Relaxed surfaces of Pt3Ni2Au2 (I4/mmm)

Miller indices refer to the conventional cell with roughly a = 2.8 Å, c = 26.7 Å. A slab's termination, or an adsorbate's site, needn't be the most stable one. Unless it was free, the lattice is the bulk crystal's, which may come from another functional.

A (001) slab (4 Au, 4 Ni and 6 Pt atoms), relaxed in RPBE:
14
Lattice="2.8091 0 0 0 2.8091 0 0 0 39.1984" pbc="T T F"
Au 1.405 1.405 7.127
Pt 0 0 9.29
Ni 1.405 1.405 11.015
Pt 0 0 12.788
Ni 1.405 1.405 14.564
Pt 0 0 16.291
Au 1.405 1.405 18.463
Au 0 0 20.735
Pt 1.405 1.405 22.908
Ni 0 0 24.634
Pt 1.405 1.405 26.41
Ni 0 0 28.184
Pt 1.405 1.405 29.908
Au 0 0 32.071

A (001) slab with H added as an adsorbate (20 Au, 1 H, 20 Ni and 30 Pt atoms, net moment 0.1 μB), relaxed in RPBE with the first 35 atoms held:
71
Lattice="2.8091 5.6182 0 -5.6182 2.8091 0 0 0 39.1984" pbc="T T F"
Au -1.405 1.405 5.877
Au -4.214 4.214 5.877
Au -1.405 4.214 5.877
Au 1.405 4.214 5.877
Au -1.405 7.023 5.877
Pt 0 0 8.04
Pt -2.809 2.809 8.04
Pt 0 2.809 8.04
Pt -2.809 5.618 8.04
Pt 0 5.618 8.04
Ni -1.405 1.405 9.765
Ni -4.214 4.214 9.765
Ni -1.405 4.214 9.765
Ni 1.405 4.214 9.765
Ni -1.405 7.023 9.765
Pt 0 0 11.538
Pt -2.809 2.809 11.538
Pt 0 2.809 11.538
Pt -2.809 5.618 11.538
Pt 0 5.618 11.538
Ni -1.405 1.405 13.314
Ni -4.214 4.214 13.314
Ni -1.405 4.214 13.314
Ni 1.405 4.214 13.314
Ni -1.405 7.023 13.314
Pt 0 0 15.041
Pt -2.809 2.809 15.041
Pt 0 2.809 15.041
Pt -2.809 5.618 15.041
Pt 0 5.618 15.041
Au -1.405 1.405 17.213
Au -4.214 4.214 17.213
Au -1.405 4.214 17.213
Au 1.405 4.214 17.213
Au -1.405 7.023 17.213
Au 0 0 19.49
Au -2.809 2.809 19.489
Au 0 2.809 19.49
Au -2.809 5.619 19.49
Au 0 5.618 19.49
Pt -1.404 1.405 21.664
Pt -4.214 4.213 21.664
Pt -1.405 4.214 21.665
Pt 1.405 4.214 21.666
Pt -1.404 7.022 21.665
Ni -5.614 2.812 23.396
Ni -2.809 2.809 23.396
Ni -0.004 2.806 23.396
Ni -2.811 5.618 23.394
Ni 0.002 5.619 23.394
Pt -1.407 1.404 25.17
Pt -4.211 4.214 25.17
Pt -1.404 4.215 25.175
Pt 1.405 4.214 25.164
Pt -1.406 7.021 25.175
Ni -2.809 2.809 26.944
Ni 0.004 2.813 26.939
Ni -2.809 5.633 26.95
Ni 0 5.603 26.95
Ni 2.805 5.614 26.939
Pt -1.398 1.401 28.655
Pt -4.22 4.218 28.655
Pt -1.402 4.201 28.681
Pt 1.405 4.214 28.701
Pt -1.407 7.035 28.681
Au -2.809 2.809 30.815
Au -2.8 5.609 30.825
Au -0.009 5.628 30.825
Au 0.006 2.839 30.914
Au -2.815 8.398 30.914
H 0 1.405 31.952

A (001) slab with H added as an adsorbate (20 Au, 1 H, 20 Ni and 30 Pt atoms, net moment 0.1 μB), relaxed in RPBE with the first 35 atoms held:
71
Lattice="2.8091 5.6182 0 -5.6182 2.8091 0 0 0 39.1984" pbc="T T F"
Au -1.405 1.405 5.877
Au -4.214 4.214 5.877
Au -1.405 4.214 5.877
Au 1.405 4.214 5.877
Au -1.405 7.023 5.877
Pt 0 0 8.04
Pt -2.809 2.809 8.04
Pt 0 2.809 8.04
Pt -2.809 5.618 8.04
Pt 0 5.618 8.04
Ni -1.405 1.405 9.765
Ni -4.214 4.214 9.765
Ni -1.405 4.214 9.765
Ni 1.405 4.214 9.765
Ni -1.405 7.023 9.765
Pt 0 0 11.538
Pt -2.809 2.809 11.538
Pt 0 2.809 11.538
Pt -2.809 5.618 11.538
Pt 0 5.618 11.538
Ni -1.405 1.405 13.314
Ni -4.214 4.214 13.314
Ni -1.405 4.214 13.314
Ni 1.405 4.214 13.314
Ni -1.405 7.023 13.314
Pt 0 0 15.041
Pt -2.809 2.809 15.041
Pt 0 2.809 15.041
Pt -2.809 5.618 15.041
Pt 0 5.618 15.041
Au -1.405 1.405 17.213
Au -4.214 4.214 17.213
Au -1.405 4.214 17.213
Au 1.405 4.214 17.213
Au -1.405 7.023 17.213
Au 0 0 19.492
Au -2.809 2.809 19.491
Au 0 2.809 19.491
Au -2.809 5.618 19.491
Au 0 5.618 19.491
Pt -1.405 1.405 21.666
Pt -4.213 4.214 21.666
Pt -1.405 4.214 21.669
Pt 1.404 4.214 21.666
Pt -1.404 7.022 21.666
Ni 0 0 23.398
Ni -2.811 2.81 23.396
Ni -0.001 2.807 23.396
Ni -2.808 5.62 23.396
Ni 0.002 5.617 23.396
Pt -1.409 1.403 25.172
Pt -4.215 4.218 25.172
Pt -1.405 4.214 25.179
Pt 1.406 4.209 25.172
Pt -1.4 7.024 25.172
Ni 0 0 26.942
Ni -2.815 2.82 26.95
Ni -0.01 2.803 26.95
Ni -2.799 5.624 26.95
Ni 0.006 5.608 26.95
Pt -1.399 1.386 28.675
Pt -4.232 4.208 28.675
Pt -1.405 4.214 28.677
Pt 1.423 4.219 28.675
Pt -1.41 7.041 28.675
Au -2.795 2.805 30.827
Au 0.004 2.823 30.827
Au -2.813 5.604 30.827
Au -0.014 5.623 30.827
Au 0 0 30.966
H 0 0 32.557

A (001) slab with CO added as an adsorbate (20 Au, 1 C, 20 Ni, 1 O and 30 Pt atoms, net moment 0.2 μB), relaxed in RPBE with the first 35 atoms held:
72
Lattice="2.8091 5.6182 0 -5.6182 2.8091 0 0 0 39.1984" pbc="T T F"
Au -1.405 1.405 5.877
Au -4.214 4.214 5.877
Au -1.405 4.214 5.877
Au 1.405 4.214 5.877
Au -1.405 7.023 5.877
Pt 0 0 8.04
Pt -2.809 2.809 8.04
Pt 0 2.809 8.04
Pt -2.809 5.618 8.04
Pt 0 5.618 8.04
Ni -1.405 1.405 9.765
Ni -4.214 4.214 9.765
Ni -1.405 4.214 9.765
Ni 1.405 4.214 9.765
Ni -1.405 7.023 9.765
Pt 0 0 11.538
Pt -2.809 2.809 11.538
Pt 0 2.809 11.538
Pt -2.809 5.618 11.538
Pt 0 5.618 11.538
Ni -1.405 1.405 13.314
Ni -4.214 4.214 13.314
Ni -1.405 4.214 13.314
Ni 1.405 4.214 13.314
Ni -1.405 7.023 13.314
Pt 0 0 15.041
Pt -2.809 2.809 15.041
Pt 0 2.809 15.041
Pt -2.809 5.618 15.041
Pt 0 5.618 15.041
Au -1.405 1.405 17.213
Au -4.214 4.214 17.213
Au -1.405 4.214 17.213
Au 1.405 4.214 17.213
Au -1.405 7.023 17.213
Au -2.816 2.81 19.494
Au -0.006 2.81 19.494
Au -2.815 5.619 19.494
Au -0.006 5.619 19.494
Au 2.803 5.619 19.494
Pt -1.413 1.406 21.671
Pt -4.223 4.215 21.671
Pt -1.413 4.214 21.671
Pt 1.395 4.214 21.671
Pt -1.414 7.024 21.673
Ni -2.82 2.808 23.403
Ni -0.009 2.81 23.408
Ni -2.816 5.621 23.403
Ni -0.011 5.621 23.403
Ni 2.802 5.617 23.403
Pt -1.412 1.402 25.182
Pt -4.22 4.217 25.182
Pt -1.417 4.212 25.182
Pt 1.393 4.218 25.182
Pt -1.414 7.024 25.191
Ni -2.819 2.814 26.959
Ni -0.01 2.81 26.951
Ni -2.819 5.616 26.959
Ni -0.006 5.62 26.959
Ni 2.796 5.619 26.959
Pt -1.396 1.419 28.695
Pt -4.237 4.233 28.696
Pt -1.401 4.197 28.696
Pt 1.376 4.201 28.696
Pt -1.414 7.024 28.662
Au -2.873 2.827 30.828
Au -2.766 5.604 30.828
Au 2.783 5.567 30.828
Au 0.006 5.674 30.828
Au -0.009 2.812 30.975
C -0.011 2.807 32.973
O -0.01 2.802 34.122
